Relaxed surfaces of Ta15N24Si6Cu (P-62m)

Miller indices refer to the conventional cell with roughly a = 5.1 Å, c = 22.5 Å. A slab's termination, or an adsorbate's site, needn't be the most stable one. Unless it was free, the lattice is the bulk crystal's, which may come from another functional.

A (11-22) slab (5 Cu, 120 N, 30 Si and 75 Ta atoms), relaxed in r2SCAN with the first 123 atoms held:
230
Lattice="8.8295 0 0 0 22.9742 0 0 0 29.8362" pbc="T T F"
Ta 0 1.307 11.803
Ta 2.943 1.307 11.803
Ta 5.887 1.307 11.803
N 1.462 5.54 11.89
N 4.415 5.537 11.905
N 7.367 5.54 11.89
N 0 16.893 11.866
N 2.944 16.893 11.864
N 5.886 16.893 11.864
Cu 0 9.79 11.991
Si 4.415 7.196 12.238
Si 1.501 7.185 12.287
Si 7.329 7.185 12.287
Ta 0 4.113 12.445
Ta 2.941 4.114 12.441
Ta 5.889 4.114 12.441
N 0 11.639 12.412
N 2.943 11.678 12.421
N 5.886 11.678 12.421
Ta 1.474 15.279 12.367
Ta 4.415 15.278 12.371
Ta 7.355 15.279 12.367
N 0 19.687 12.501
N 2.943 19.687 12.501
N 5.886 19.687 12.501
Ta 1.472 18.086 13.007
Ta 4.415 18.086 13.008
Ta 7.358 18.086 13.007
N 0 22.491 13.139
N 2.943 22.491 13.139
N 5.886 22.491 13.139
Si 4.415 12.023 13.336
Si 1.501 12.012 13.385
Si 7.329 12.012 13.385
Ta 1.471 20.9 13.648
Ta 4.415 20.901 13.648
Ta 7.358 20.9 13.648
N 1.462 13.666 13.739
N 7.367 13.666 13.739
N 0 2.311 13.775
N 2.944 2.311 13.774
N 5.886 2.311 13.774
N 4.415 13.662 13.755
N 1.472 7.338 14.047
N 7.358 7.338 14.047
N 4.415 7.376 14.056
Ta 1.472 0.741 14.288
Ta 4.415 0.741 14.289
Ta 7.358 0.741 14.288
N 1.471 16.327 14.35
N 7.359 16.327 14.35
N 0 4.971 14.391
N 2.952 4.975 14.375
N 5.877 4.975 14.375
N 4.415 16.327 14.351
Cu 4.415 9.225 14.476
Si 0 6.63 14.723
Si 2.914 6.619 14.772
Si 5.915 6.619 14.772
Ta 1.474 3.549 14.926
Ta 4.415 3.548 14.93
Ta 7.355 3.549 14.926
N 1.472 11.112 14.906
N 4.415 11.073 14.897
N 7.358 11.112 14.906
Ta 0 14.712 14.857
Ta 2.941 14.713 14.853
Ta 5.889 14.713 14.853
N 1.471 19.122 14.986
N 4.415 19.122 14.986
N 7.358 19.122 14.986
Ta 0 17.52 15.493
Ta 2.943 17.52 15.493
Ta 5.887 17.52 15.493
N 1.471 21.925 15.624
N 4.415 21.925 15.624
N 7.358 21.925 15.624
Si 0 11.457 15.821
Si 2.914 11.446 15.87
Si 5.915 11.446 15.87
Ta 0 20.335 16.133
Ta 2.943 20.335 16.133
Ta 5.886 20.335 16.133
N 0 13.097 16.24
N 2.952 13.1 16.224
N 5.877 13.1 16.224
N 1.471 1.746 16.259
N 4.415 1.745 16.261
N 7.359 1.746 16.259
N 0 6.811 16.541
N 2.943 6.772 16.532
N 5.886 6.772 16.532
Ta 0 0.175 16.774
Ta 2.943 0.175 16.774
Ta 5.887 0.175 16.774
N 0 15.762 16.836
N 2.944 15.762 16.835
N 5.886 15.762 16.835
N 1.462 4.409 16.86
N 4.415 4.405 16.876
N 7.367 4.409 16.86
Cu 0 8.659 16.962
Si 4.415 6.065 17.208
Si 1.501 6.054 17.257
Si 7.329 6.054 17.257
Ta 1.474 14.148 17.338
Ta 4.415 14.147 17.342
Ta 7.355 14.148 17.338
Ta 0 2.982 17.416
Ta 2.941 2.983 17.411
Ta 5.889 2.983 17.411
N 0 10.508 17.382
N 2.943 10.547 17.391
N 5.886 10.547 17.391
N 0 18.556 17.471
N 2.943 18.556 17.471
N 5.886 18.556 17.471
Ta 1.472 16.955 17.978
Ta 4.415 16.955 17.978
Ta 7.358 16.955 17.978
N 0 21.36 18.109
N 2.943 21.36 18.109
N 5.886 21.36 18.109
N 2.893 12.605 7.655
N 5.936 12.605 7.655
Si 4.415 12.909 8.261
Si 1.458 13.012 8.352
Si 7.372 13.012 8.352
N 4.415 14.738 8.677
N 1.434 14.793 8.655
N 7.395 14.793 8.655
Ta 2.951 15.746 9.541
Ta 5.878 15.746 9.541
N 4.415 17.329 9.545
Ta 0 15.819 9.579
N 1.475 17.35 9.562
N 7.355 17.35 9.562
N 4.415 12.233 10.017
N 1.448 12.279 10.024
N 7.382 12.279 10.024
N 1.474 20.162 10.213
N 4.415 20.157 10.209
N 7.355 20.162 10.213
Ta 0 18.634 10.494
Ta 2.946 18.615 10.484
Ta 5.884 18.615 10.484
Si 2.943 12.572 10.829
Si 5.886 12.572 10.829
N 1.472 0.012 10.868
N 4.415 0.012 10.867
N 7.358 0.012 10.868
Si 0 12.606 10.859
N 2.94 14.348 11.126
N 5.889 14.348 11.126
Ta 0 21.462 11.102
Ta 2.944 21.457 11.1
Ta 5.886 21.457 11.1
N 0 14.359 11.151
N 1.471 2.797 11.567
N 4.415 2.801 11.572
N 7.359 2.797 11.567
Cu 4.415 9.506 11.743
N 2.977 7.98 11.791
N 5.853 7.98 11.791
N 0 7.961 11.851
Si 1.535 10.737 18.424
Si 4.415 10.73 18.409
Si 7.295 10.737 18.424
Ta 1.472 19.755 18.62
Ta 4.415 19.755 18.622
Ta 7.358 19.755 18.62
N 0 1.167 18.769
N 2.943 1.168 18.768
N 5.886 1.168 18.768
N 4.415 12.483 18.907
N 1.471 6.147 19.008
N 7.358 6.147 19.008
N 4.415 6.186 19.021
N 1.468 12.428 19.016
N 7.361 12.428 19.016
N 1.478 15.216 19.328
N 4.415 15.218 19.315
N 7.352 15.216 19.328
Ta 1.472 22.553 19.255
Ta 4.415 22.553 19.256
Ta 7.358 22.553 19.255
N 0 3.775 19.372
N 2.951 3.779 19.373
N 5.879 3.779 19.373
Cu 4.415 8.078 19.451
Si 0 5.471 19.706
Si 2.919 5.461 19.731
Si 5.911 5.461 19.731
N 4.415 9.808 19.792
Ta 2.963 13.637 19.767
Ta 5.867 13.637 19.767
Ta 0 13.652 19.754
Ta 1.472 2.375 19.946
Ta 4.415 2.372 19.947
Ta 7.358 2.375 19.946
N 1.473 17.978 19.916
N 4.415 17.976 19.92
N 7.356 17.978 19.916
Ta 0 16.413 20.444
Ta 2.946 16.409 20.445
Ta 5.883 16.409 20.445
N 1.47 20.771 20.554
N 4.415 20.771 20.558
N 7.359 20.771 20.554
Ta 0 19.171 21.1
Ta 2.939 19.171 21.101
Ta 5.89 19.171 21.101
N 1.471 0.521 21.232
N 4.415 0.519 21.236
N 7.358 0.521 21.232
N 0 5.524 21.443
N 2.938 5.516 21.468
N 5.892 5.516 21.468
Ta 0 21.93 21.715
Ta 2.94 21.93 21.712
Ta 5.889 21.93 21.712
N 1.471 3.147 22.132
N 4.415 3.146 22.137
N 7.359 3.147 22.132
Ta 0 1.713 22.332
Ta 2.94 1.718 22.33
Ta 5.889 1.718 22.33
Si 1.454 4.924 22.275
Si 4.415 4.92 22.27
Si 7.375 4.924 22.275

A (11-22) slab (5 Cu, 120 N, 30 Si and 75 Ta atoms), relaxed in r2SCAN with the first 116 atoms held:
230
Lattice="8.8295 0 0 0 22.9742 0 0 0 29.413" pbc="T T F"
Si 0 12.588 11.71
Si 2.914 12.577 11.759
Si 5.915 12.577 11.759
Ta 0 21.466 12.022
Ta 2.943 21.466 12.022
Ta 5.886 21.466 12.022
N 1.471 2.877 12.148
N 4.415 2.876 12.149
N 7.359 2.877 12.148
N 0 14.228 12.128
N 2.952 14.232 12.113
N 5.877 14.232 12.113
N 0 7.942 12.429
N 2.943 7.903 12.421
N 5.886 7.903 12.421
Ta 0 1.307 12.662
Ta 2.943 1.307 12.662
Ta 5.887 1.307 12.662
N 1.462 5.54 12.749
N 7.367 5.54 12.749
N 0 16.893 12.725
N 2.944 16.893 12.723
N 5.886 16.893 12.723
N 4.415 5.537 12.764
Cu 0 9.79 12.85
Si 1.501 7.185 13.146
Si 4.415 7.196 13.097
Si 7.329 7.185 13.146
Ta 1.474 15.279 13.226
Ta 4.415 15.278 13.23
Ta 7.355 15.279 13.226
Ta 0 4.113 13.304
Ta 2.941 4.114 13.3
Ta 5.889 4.114 13.3
N 0 11.639 13.271
N 2.943 11.678 13.28
N 5.886 11.678 13.28
N 0 19.687 13.36
N 2.943 19.687 13.359
N 5.886 19.687 13.359
Ta 1.472 18.086 13.866
Ta 4.415 18.086 13.867
Ta 7.358 18.086 13.866
N 0 22.491 13.998
N 2.943 22.491 13.998
N 5.886 22.491 13.998
Si 1.501 12.012 14.244
Si 4.415 12.023 14.195
Si 7.329 12.012 14.244
Ta 1.471 20.9 14.507
Ta 4.415 20.901 14.507
Ta 7.358 20.9 14.507
N 0 2.311 14.634
N 2.944 2.311 14.633
N 5.886 2.311 14.633
N 1.462 13.666 14.598
N 4.415 13.662 14.614
N 7.367 13.666 14.598
N 1.472 7.338 14.906
N 7.358 7.338 14.906
N 4.415 7.376 14.915
Ta 1.472 0.741 15.147
Ta 4.415 0.741 15.148
Ta 7.358 0.741 15.147
N 0 4.971 15.25
N 2.952 4.975 15.234
N 5.877 4.975 15.234
N 1.471 16.327 15.209
N 4.415 16.327 15.21
N 7.359 16.327 15.209
Cu 4.415 9.225 15.335
Si 0 6.63 15.582
Si 2.914 6.619 15.631
Si 5.915 6.619 15.631
Ta 0 14.712 15.716
Ta 2.941 14.713 15.712
Ta 5.889 14.713 15.712
Ta 1.474 3.549 15.785
Ta 4.415 3.548 15.789
Ta 7.355 3.549 15.785
N 1.472 11.112 15.765
N 4.415 11.073 15.756
N 7.358 11.112 15.765
N 1.471 19.122 15.845
N 4.415 19.122 15.845
N 7.358 19.122 15.845
Ta 0 17.52 16.352
Ta 2.943 17.52 16.352
Ta 5.887 17.52 16.352
N 1.471 21.925 16.483
N 4.415 21.925 16.483
N 7.358 21.925 16.483
Si 2.914 11.446 16.729
Si 5.915 11.446 16.729
Si 0 11.457 16.68
Ta 0 20.335 16.992
Ta 2.943 20.335 16.992
Ta 5.886 20.335 16.992
N 1.471 1.746 17.118
N 4.415 1.745 17.12
N 7.359 1.746 17.118
N 0 13.097 17.099
N 2.952 13.1 17.083
N 5.877 13.1 17.083
N 0 6.811 17.4
N 2.943 6.772 17.391
N 5.886 6.772 17.391
Ta 0 0.175 17.633
Ta 2.943 0.175 17.633
Ta 5.887 0.175 17.633
N 1.462 4.409 17.719
N 4.415 4.405 17.735
N 7.367 4.409 17.719
N 0 15.762 17.695
N 2.944 15.762 17.694
N 5.886 15.762 17.694
N 2.936 8.856 7.561
N 5.893 8.856 7.561
N 0 8.958 7.652
N 1.479 6.435 7.822
N 4.415 6.38 7.778
N 7.351 6.435 7.822
Cu 0 10.815 7.883
Si 4.415 8.339 8.016
Si 1.5 8.331 8.126
Si 7.329 8.331 8.126
Ta 0 5.347 8.429
Ta 2.943 5.304 8.429
Ta 5.887 5.304 8.429
N 0 12.535 8.538
N 2.943 12.613 8.52
N 5.887 12.613 8.52
Si 4.415 13.036 9.14
Si 1.504 12.992 9.224
Si 7.325 12.992 9.224
N 1.469 14.762 9.644
N 4.415 14.794 9.623
N 7.361 14.762 9.644
N 0 3.467 9.729
N 2.943 3.463 9.721
N 5.886 3.463 9.721
N 1.47 8.372 9.956
N 7.359 8.372 9.956
N 4.415 8.454 9.969
Ta 1.469 1.875 10.224
Ta 4.415 1.871 10.226
Ta 7.361 1.875 10.224
N 0 6.072 10.274
N 2.96 6.082 10.251
N 5.869 6.082 10.251
Cu 4.415 10.381 10.26
N 1.472 17.387 10.433
N 4.415 17.396 10.437
N 7.358 17.387 10.433
Ta 0 15.771 10.522
Ta 2.949 15.791 10.526
Ta 5.88 15.791 10.526
Si 0 7.787 10.616
Si 2.932 7.794 10.65
Si 5.898 7.794 10.65
Ta 1.473 4.634 10.845
Ta 4.415 4.633 10.847
Ta 7.357 4.634 10.845
N 4.415 12.204 10.894
N 1.465 12.252 10.896
N 7.364 12.252 10.896
N 1.471 20.235 11.113
N 4.415 20.237 11.114
N 7.358 20.235 11.113
Ta 0 18.632 11.353
Ta 2.942 18.637 11.355
Ta 5.887 18.637 11.355
N 1.471 0.165 11.545
N 4.415 0.164 11.545
N 7.358 0.165 11.545
Cu 0 8.662 17.884
Si 4.415 6.113 18.094
Ta 2.938 2.949 18.229
Ta 5.891 2.949 18.229
Ta 0 2.953 18.225
Si 1.507 6.106 18.248
Si 7.322 6.106 18.248
N 0 10.566 18.187
Ta 1.464 14.156 18.217
Ta 4.415 14.164 18.245
Ta 7.365 14.156 18.217
N 2.947 10.646 18.289
N 5.883 10.646 18.289
N 0 18.569 18.313
N 2.944 18.566 18.314
N 5.885 18.566 18.314
Ta 1.47 16.994 18.833
Ta 4.415 16.987 18.847
Ta 7.359 16.994 18.833
N 0 21.394 18.937
N 2.944 21.393 18.937
N 5.886 21.393 18.937
Si 4.415 11.127 18.996
Si 1.426 10.742 19.382
Si 7.404 10.742 19.382
Ta 1.472 19.811 19.425
Ta 4.415 19.808 19.426
Ta 7.358 19.811 19.425
N 0 1.067 19.595
N 2.941 1.067 19.597
N 5.888 1.067 19.597
N 1.449 12.505 19.844
N 7.38 12.505 19.844
N 4.415 12.477 20.006
Ta 1.471 22.66 20.043
Ta 4.415 22.662 20.04
Ta 7.359 22.66 20.043
N 1.467 15.31 20.182
N 7.362 15.31 20.182
N 4.415 15.285 20.27
Ta 2.831 13.717 20.646
Ta 5.998 13.717 20.646
Ta 0 13.747 20.753
N 1.464 18.095 20.806
N 4.415 18.089 20.808
N 7.365 18.095 20.806
Ta 0 16.532 21.317
Ta 2.924 16.54 21.306
Ta 5.905 16.54 21.306
N 1.474 20.829 21.328
N 4.415 20.823 21.325
N 7.356 20.829 21.328
Ta 0 19.475 21.8
Ta 2.945 19.461 21.805
Ta 5.885 19.461 21.805

A (10-10) slab (3 Cu, 72 N, 18 Si and 45 Ta atoms), relaxed in r2SCAN with the first 46 atoms held:
138
Lattice="5.0977 0 0 0 22.4015 0 0 0 26.6819" pbc="T T F"
Ta 1.699 0 11.874
N 3.398 1.438 11.874
Ta 1.699 2.887 11.874
N 3.398 4.303 11.873
Ta 1.698 5.766 11.877
N 3.393 7.034 11.865
Si 3.415 8.726 11.903
N 0 9.265 11.874
N 0 13.136 11.874
Si 3.415 13.676 11.903
N 3.393 15.368 11.865
Ta 1.698 16.636 11.877
N 3.398 18.098 11.873
Ta 1.699 19.515 11.874
N 3.398 20.964 11.874
Ta 4.248 0 13.346
N 0.85 1.438 13.346
Ta 4.248 2.887 13.345
N 0.849 4.303 13.346
Ta 4.247 5.766 13.343
Si 0.866 8.726 13.317
N 2.549 9.265 13.346
N 2.549 13.136 13.346
Si 0.866 13.676 13.317
Ta 4.247 16.636 13.343
N 0.849 18.098 13.346
Ta 4.248 19.515 13.345
N 0.85 20.964 13.346
N 0.844 7.034 13.355
N 0.844 15.368 13.355
Ta 1.699 0 14.817
N 3.399 1.438 14.817
Ta 1.699 2.887 14.817
N 3.399 4.303 14.817
Ta 1.702 5.766 14.817
N 3.409 7.034 14.817
Si 3.365 8.726 14.817
N 0 9.305 14.817
Cu 0 11.201 14.817
N 0 13.097 14.817
Si 3.365 13.676 14.817
N 3.409 15.368 14.817
Ta 1.702 16.636 14.817
N 3.399 18.098 14.817
Ta 1.699 19.515 14.817
N 3.399 20.964 14.817
N 0.744 7.044 7.273
N 0.744 15.357 7.273
Ta 4.421 5.735 7.52
Ta 4.421 16.667 7.52
Ta 4.341 0 7.561
N 0.708 1.428 7.631
Ta 4.324 2.853 7.552
N 0.705 4.249 7.621
N 2.502 9.349 7.6
N 2.502 13.052 7.6
N 0.705 18.153 7.621
Ta 4.324 19.549 7.552
N 0.708 20.974 7.631
Si 1.056 8.623 7.732
Si 1.056 13.779 7.732
N 3.367 6.988 8.818
N 3.367 15.414 8.818
Ta 1.669 0 8.913
N 3.355 1.438 8.918
Ta 1.661 2.876 8.928
N 3.341 4.299 8.881
Ta 1.663 5.751 8.909
Si 3.401 8.742 8.852
Si 3.401 13.659 8.852
Ta 1.663 16.651 8.909
N 3.341 18.102 8.881
Ta 1.661 19.525 8.928
N 3.355 20.964 8.918
N 5.084 9.218 8.974
N 5.084 13.184 8.974
Ta 4.237 0 10.41
N 0.843 1.439 10.423
Ta 4.23 2.885 10.412
N 0.847 4.308 10.413
Ta 4.23 5.756 10.387
N 0.859 7.016 10.379
Si 0.833 8.731 10.431
N 2.56 9.28 10.439
Cu 2.554 11.201 10.361
N 2.56 13.121 10.439
Si 0.833 13.67 10.431
N 0.859 15.385 10.379
Ta 4.23 16.645 10.387
N 0.847 18.094 10.413
Ta 4.23 19.516 10.412
N 0.843 20.963 10.423
Ta 4.237 0 16.281
N 0.843 1.44 16.269
Ta 4.228 2.885 16.281
N 0.844 4.309 16.281
Ta 4.224 5.756 16.31
N 0.84 7.013 16.307
Si 0.873 8.719 16.277
N 2.555 9.224 16.267
N 2.555 13.178 16.267
Si 0.873 13.682 16.277
N 0.84 15.389 16.307
Ta 4.224 16.646 16.31
N 0.844 18.092 16.281
Ta 4.228 19.516 16.281
N 0.843 20.962 16.269
N 5.08 9.214 17.717
N 5.08 13.187 17.717
Ta 1.669 0 17.778
N 3.355 1.437 17.773
Ta 1.66 2.875 17.763
N 3.34 4.301 17.814
Ta 1.657 5.75 17.79
Si 3.395 8.726 17.768
Si 3.395 13.676 17.768
Ta 1.657 16.652 17.79
N 3.34 18.1 17.814
Ta 1.66 19.526 17.763
N 3.355 20.964 17.773
N 3.354 6.994 17.897
N 3.354 15.408 17.897
Si 1.011 8.588 18.974
Si 1.011 13.814 18.974
Ta 4.342 0 19.13
N 0.712 1.427 19.06
Ta 4.324 2.852 19.147
N 0.713 4.245 19.072
N 2.491 9.35 19.085
Cu 2.433 11.201 19.095
N 2.491 13.051 19.085
N 0.713 18.157 19.072
Ta 4.324 19.55 19.147
N 0.712 20.975 19.06
Ta 4.402 5.697 19.178
Ta 4.402 16.704 19.178
N 0.748 7.026 19.458
N 0.748 15.375 19.458

A (11-23) slab (5 Cu, 120 N, 30 Si and 75 Ta atoms), relaxed in r2SCAN with the first 92 atoms held:
230
Lattice="8.8295 0 0 4.4147 23.6706 0 0 0 26.7501" pbc="T T F"
Ta 5.886 20.652 11.131
Ta 8.83 20.652 11.131
Ta 11.773 20.652 11.131
N 8.83 10.748 11.341
N 5.886 16.03 11.348
N 8.83 16.03 11.35
N 11.773 16.03 11.348
N 2.943 10.785 11.354
N 5.886 10.785 11.354
N 2.944 1.328 11.716
N 5.886 1.328 11.716
N 8.83 1.328 11.718
Ta 4.415 14.37 11.683
Ta 7.355 14.372 11.679
Ta 10.304 14.372 11.679
Ta 5.887 23.384 12.063
Ta 8.83 23.383 12.063
Ta 11.772 23.384 12.063
Si 4.415 11.032 12.301
Si 7.329 11.016 12.348
Si 10.33 11.016 12.348
N 5.886 18.742 12.274
N 8.83 18.742 12.275
N 11.773 18.742 12.274
N 1.472 6.298 12.516
N 4.415 6.336 12.528
N 7.358 6.298 12.516
N 2.952 3.914 12.594
N 5.877 3.914 12.594
N 8.83 3.909 12.609
Ta 4.415 17.096 12.611
Ta 7.358 17.096 12.61
Ta 10.301 17.096 12.61
N 4.415 12.619 12.889
N 7.367 12.624 12.874
N 10.292 12.624 12.874
Ta 1.474 2.438 12.992
Ta 4.415 2.437 12.996
Ta 7.355 2.438 12.992
Si 8.83 5.524 13.114
Cu 4.415 8.13 13.141
Si 2.914 5.508 13.161
Si 5.915 5.508 13.161
N 5.886 21.463 13.203
N 8.83 21.463 13.203
N 11.773 21.463 13.203
Ta 4.415 19.828 13.543
Ta 7.358 19.828 13.543
Ta 10.301 19.828 13.543
N 4.415 9.924 13.753
N 7.358 9.962 13.766
N 10.301 9.962 13.766
N 4.415 15.206 13.762
N 7.359 15.207 13.76
N 10.3 15.207 13.76
N 1.471 0.505 14.129
N 4.415 0.504 14.13
N 7.359 0.505 14.129
Ta 2.941 13.548 14.091
Ta 5.889 13.548 14.091
Ta 8.83 13.547 14.095
Ta 4.415 22.56 14.476
Ta 7.358 22.56 14.475
Ta 10.301 22.56 14.475
Si 8.83 10.209 14.713
N 4.415 17.919 14.687
N 7.358 17.919 14.687
N 10.301 17.919 14.687
Si 2.914 10.193 14.76
Si 5.915 10.193 14.76
N 2.943 5.475 14.928
N 5.886 5.475 14.928
N 8.83 5.512 14.941
N 1.462 3.091 15.006
N 4.415 3.085 15.021
N 7.367 3.091 15.006
Ta 5.887 16.273 15.023
Ta 8.83 16.273 15.023
Ta 11.772 16.273 15.023
N 2.952 11.801 15.286
N 5.877 11.801 15.286
N 8.83 11.796 15.301
Ta 2.941 1.615 15.404
Ta 5.889 1.615 15.404
Ta 8.83 1.613 15.408
Si 4.415 4.701 15.526
Si 1.501 4.684 15.573
Si 7.329 4.684 15.573
Cu 8.83 7.307 15.553
N 4.415 20.64 15.616
N 7.358 20.64 15.615
N 10.301 20.64 15.615
Si 4.415 12.67 7.485
Si 7.404 12.676 7.549
Si 10.255 12.676 7.549
N 8.83 5.314 7.748
N 5.886 20.286 7.691
N 8.83 20.287 7.691
N 11.773 20.286 7.691
N 2.932 5.356 7.799
N 5.897 5.356 7.799
N 1.475 7.808 7.82
N 7.354 7.808 7.82
N 4.415 7.886 7.896
Ta 4.415 18.771 7.908
Ta 7.358 18.771 7.909
Ta 10.301 18.771 7.909
N 4.415 14.316 8.032
N 7.353 14.351 8.015
N 10.306 14.351 8.015
Si 8.83 7.197 8.187
Ta 1.469 4.159 8.279
Ta 4.415 4.211 8.285
Ta 7.36 4.159 8.279
Si 2.919 7.205 8.302
Si 5.911 7.205 8.302
Cu 4.415 9.713 8.347
N 5.886 23.055 8.564
N 8.83 23.056 8.564
N 11.773 23.055 8.564
Ta 4.415 21.503 8.69
Ta 7.358 21.504 8.69
Ta 10.301 21.504 8.69
N 4.415 11.546 8.993
N 7.361 11.634 9.018
N 10.298 11.634 9.018
N 4.415 16.929 8.961
N 7.358 16.935 8.967
N 10.301 16.935 8.967
Ta 2.939 15.199 9.12
Ta 5.89 15.199 9.12
Ta 8.83 15.204 9.128
N 1.472 2.203 9.296
N 4.415 2.211 9.304
N 7.358 2.203 9.296
Ta 2.944 0.547 9.583
Ta 5.885 0.547 9.583
Ta 8.83 0.543 9.584
Si 2.925 11.842 9.931
Si 5.904 11.842 9.931
Si 8.83 11.865 9.905
N 4.415 19.563 9.889
N 7.358 19.564 9.89
N 10.301 19.564 9.89
N 2.943 7.041 10.129
N 5.886 7.041 10.129
N 1.457 4.721 10.176
N 4.415 4.714 10.2
N 7.373 4.721 10.176
N 8.83 7.097 10.151
Ta 5.886 17.909 10.23
Ta 8.83 17.91 10.231
Ta 11.773 17.909 10.23
N 2.959 13.508 10.411
N 5.871 13.508 10.411
N 8.83 13.515 10.426
Ta 2.943 3.217 10.608
Ta 5.887 3.217 10.608
Ta 8.83 3.215 10.609
Cu 8.83 8.947 10.648
Si 1.488 6.371 10.75
Si 4.415 6.379 10.713
Si 7.342 6.371 10.75
N 4.415 22.293 10.796
N 7.358 22.293 10.796
N 10.301 22.293 10.796
Ta 5.886 18.986 15.96
Ta 8.83 18.987 15.959
Ta 11.773 18.986 15.96
N 8.83 9.182 16.105
N 2.91 9.24 16.232
N 5.92 9.24 16.232
N 2.945 14.404 16.181
N 5.885 14.404 16.181
N 8.83 14.404 16.181
Ta 4.415 12.735 16.473
Ta 7.354 12.738 16.476
Ta 10.305 12.738 16.476
N 4.415 23.335 16.529
N 7.356 23.339 16.529
N 10.303 23.339 16.529
Ta 5.887 21.703 16.834
Ta 8.83 21.705 16.834
Ta 11.772 21.703 16.834
N 5.886 17.083 17.099
N 8.83 17.085 17.098
N 11.773 17.083 17.099
Si 7.382 9.407 17.184
Si 10.277 9.407 17.184
N 1.463 4.589 17.291
N 4.415 4.604 17.283
N 7.367 4.589 17.291
Si 4.415 9.258 17.291
Ta 4.415 15.446 17.481
Ta 7.357 15.452 17.477
Ta 10.302 15.452 17.477
N 8.83 2.149 17.696
N 2.946 2.158 17.711
N 5.883 2.158 17.711
Ta 1.476 0.695 17.797
Ta 4.415 0.708 17.796
Ta 7.354 0.695 17.797
N 4.415 10.968 17.944
N 7.375 10.984 17.947
N 10.284 10.984 17.947
Si 8.83 3.893 18.002
N 5.886 19.83 18.019
N 8.83 19.831 18.017
N 11.773 19.83 18.019
Si 2.92 3.927 18.116
Si 5.909 3.927 18.116
Cu 4.415 6.359 18.155
N 4.415 8.109 18.446
Ta 4.415 18.213 18.362
Ta 7.359 18.212 18.362
Ta 10.3 18.212 18.362
N 4.415 13.543 18.517
N 7.345 13.56 18.513
N 10.314 13.56 18.513
N 8.213 8.39 18.565
N 9.446 8.39 18.565
Ta 2.955 12.17 18.795
Ta 5.875 12.17 18.795
Ta 8.83 12.255 18.822
N 5.888 22.455 18.856
N 8.83 22.458 18.854
N 11.771 22.455 18.856
Ta 4.415 21.042 19.156
Ta 7.36 21.043 19.158
Ta 10.299 21.043 19.158
